Relaxed structures: Pm-3m SrTiO3(110) on Pnma La2TiO5(100)

2 cells of SrTiO3(110) on 1 of La2TiO5(100), with [001] along [010]; the film is strained by +3.1% and +0.4% in the plane and −0.9% along its normal. The learned potential PET-MAD placed the film on the substrate, for up to three pairs of terminations. DFT then relaxed up to 6 Å on each side of the interface, with the rest of the substrate held and the rest of the film rigid, and the same atoms of each slab alone.

The interface (16 La, 82 O, 14 Sr and 22 Ti atoms), relaxed in r2SCAN+rVV10:
134
Lattice="3.9194 0 0 0 11.378 0 0 0 53.76" pbc="T T F"
O 1.032 2.656 6.671
O 2.152 6.862 6.673
La 1.006 8.632 7.373
La 1.021 4.947 7.524
Ti 1.013 1.663 8.088
O 1.003 11.027 8.291
O 2.96 1.522 8.673
O 2.921 8.739 8.674
O 2.931 5.195 8.918
O 0.915 7.019 9.135
O 0.998 3.172 9.235
Ti 2.892 6.992 9.509
La 2.953 10.841 9.921
La 2.953 3.267 10.524
O 2.911 7.204 11.255
O 0.986 10.202 11.385
O 2.939 1.163 11.639
O 0.98 3.755 11.955
La 0.98 8.131 12.599
La 0.98 0.696 13.04
Ti 0.98 4.234 13.674
O 0.98 6.08 14.041
O 2.939 8.293 13.955
O 2.939 4.272 14.16
O 0.98 9.961 14.431
O 2.939 0.391 14.55
O 0.98 2.604 14.636
Ti 2.939 9.923 14.917
La 2.939 6.385 15.551
La 2.939 2.442 15.992
O 2.939 9.444 16.636
O 0.98 6.853 16.952
O 2.939 4.526 17.137
O 0.98 1.934 17.453
La 0.98 8.936 18.097
La 0.98 4.993 18.538
Ti 0.98 1.455 19.172
O 2.939 8.774 19.453
O 0.98 10.988 19.539
O 2.939 1.417 19.658
O 0.98 7.106 19.929
O 2.939 5.298 20.048
O 0.98 3.085 20.134
Ti 2.939 7.144 20.415
La 2.939 10.682 21.049
La 2.939 3.247 21.49
O 2.939 7.623 22.134
O 0.979 10.182 22.4
O 2.938 1.184 22.607
O 0.996 3.878 23.125
La 0.977 8.077 23.556
La 0.976 0.645 24.021
Ti 1.003 4.244 24.878
O 2.935 8.203 24.893
O 0.97 6.113 25.193
O 0.976 9.89 25.289
O 2.933 0.328 25.496
O 0.965 2.493 25.602
O 2.921 4.296 25.561
Ti 2.945 9.833 25.846
La 2.933 6.616 26.647
La 2.926 2.165 26.973
O 2.944 9.152 27.445
O 0.977 6.411 28.105
O 0.954 0.551 28.22
O 0.953 3.286 28.405
Ti 0.954 1.776 29.544
Sr 2.909 10.395 29.55
O 2.914 1.83 29.69
Ti 0.908 7.287 29.738
O 2.932 7.345 29.738
Sr 2.895 4.489 29.813
O 0.971 8.985 30.725
O 0.957 0.335 31.027
O 0.962 5.967 30.99
O 0.956 3.201 31.117
Sr 2.904 1.662 32.343
O 2.924 10.228 32.331
Ti 0.932 10.274 32.278
Ti 0.934 4.493 32.444
O 2.916 4.607 32.424
Sr 2.895 7.414 32.43
O 0.957 8.784 33.649
O 0.957 0.292 33.721
O 0.955 6.006 33.747
O 0.954 3.162 33.789
Ti 0.952 1.704 35.095
O 2.911 1.704 35.095
Sr 2.911 4.548 35.095
Ti 0.952 7.393 35.095
O 2.911 7.393 35.095
Sr 2.911 10.237 35.095
O 0.952 0.281 36.463
O 0.952 3.126 36.463
O 0.952 5.97 36.463
O 0.952 8.815 36.463
Sr 2.911 1.704 37.83
Ti 0.952 4.548 37.83
O 2.911 4.548 37.83
Sr 2.911 7.393 37.83
Ti 0.952 10.237 37.83
O 2.911 10.237 37.83
O 0.952 0.281 39.197
O 0.952 3.126 39.197
O 0.952 5.97 39.197
O 0.952 8.815 39.197
Ti 0.952 1.704 40.564
O 2.911 1.704 40.564
Sr 2.911 4.548 40.564
Ti 0.952 7.393 40.564
O 2.911 7.393 40.564
Sr 2.911 10.237 40.564
O 0.952 0.281 41.931
O 0.952 3.126 41.931
O 0.952 5.97 41.931
O 0.952 8.815 41.931
Sr 2.913 1.645 43.275
Ti 0.955 4.468 43.303
O 2.912 4.57 43.299
Sr 2.913 7.334 43.275
Ti 0.955 10.157 43.303
O 2.912 10.259 43.299
O 0.954 0.456 44.523
O 0.954 6.145 44.523
O 0.952 3.331 44.787
O 0.952 9.02 44.787
Sr 2.912 4.419 46.016
Sr 2.912 10.108 46.016
Ti 0.953 1.37 46.074
Ti 0.953 7.059 46.074
O 2.912 1.844 46.17
O 2.912 7.533 46.17
O 0.953 5.653 47.092
O 0.953 11.342 47.092

The strained slab of Pm-3m SrTiO3(110) alone (42 O, 14 Sr and 14 Ti atoms), relaxed in r2SCAN+rVV10:
70
Lattice="3.9194 0 0 0 11.378 0 0 0 32" pbc="T T F"
O 0.952 0.052 6.758
O 0.952 5.741 6.758
O 2.912 1.899 7.704
O 2.912 7.588 7.704
Ti 0.952 1.45 7.788
Sr 2.911 4.497 7.795
Ti 0.952 7.139 7.788
Sr 2.911 10.186 7.795
O 0.953 3.405 9
O 0.953 9.094 9
O 0.953 0.523 9.339
O 0.953 6.212 9.338
Ti 0.945 4.504 10.511
O 2.914 4.616 10.52
Ti 0.946 10.193 10.511
O 2.913 10.305 10.52
Sr 2.91 1.684 10.563
Sr 2.91 7.373 10.563
O 0.953 3.119 11.826
O 0.952 8.808 11.826
O 0.953 0.289 11.947
O 0.953 5.978 11.947
Ti 0.952 1.702 13.257
O 2.911 1.702 13.257
Sr 2.911 4.546 13.257
Ti 0.952 7.391 13.257
O 2.911 7.391 13.257
Sr 2.911 10.235 13.257
O 0.952 0.279 14.624
O 0.952 3.124 14.624
O 0.952 5.968 14.624
O 0.952 8.813 14.624
Sr 2.911 1.702 15.991
Ti 0.952 4.546 15.991
O 2.911 4.546 15.991
Sr 2.911 7.391 15.991
Ti 0.952 10.235 15.991
O 2.911 10.235 15.991
O 0.952 0.279 17.358
O 0.952 3.124 17.358
O 0.952 5.968 17.358
O 0.952 8.813 17.358
Ti 0.952 1.702 18.725
O 2.911 1.702 18.725
Sr 2.911 4.546 18.725
Ti 0.952 7.391 18.725
O 2.911 7.391 18.725
Sr 2.911 10.235 18.725
O 0.952 0.279 20.092
O 0.952 3.124 20.092
O 0.952 5.968 20.092
O 0.952 8.813 20.092
Sr 2.913 1.643 21.436
Sr 2.913 7.332 21.436
Ti 0.955 4.466 21.465
O 2.912 4.568 21.461
Ti 0.955 10.155 21.465
O 2.912 10.257 21.461
O 0.954 0.454 22.685
O 0.954 6.143 22.685
O 0.952 3.329 22.948
O 0.952 9.018 22.948
Ti 0.953 1.368 24.236
Sr 2.912 4.417 24.177
Ti 0.953 7.057 24.236
Sr 2.912 10.106 24.177
O 2.912 1.842 24.331
O 2.912 7.531 24.331
O 0.953 5.651 25.253
O 0.953 11.34 25.253
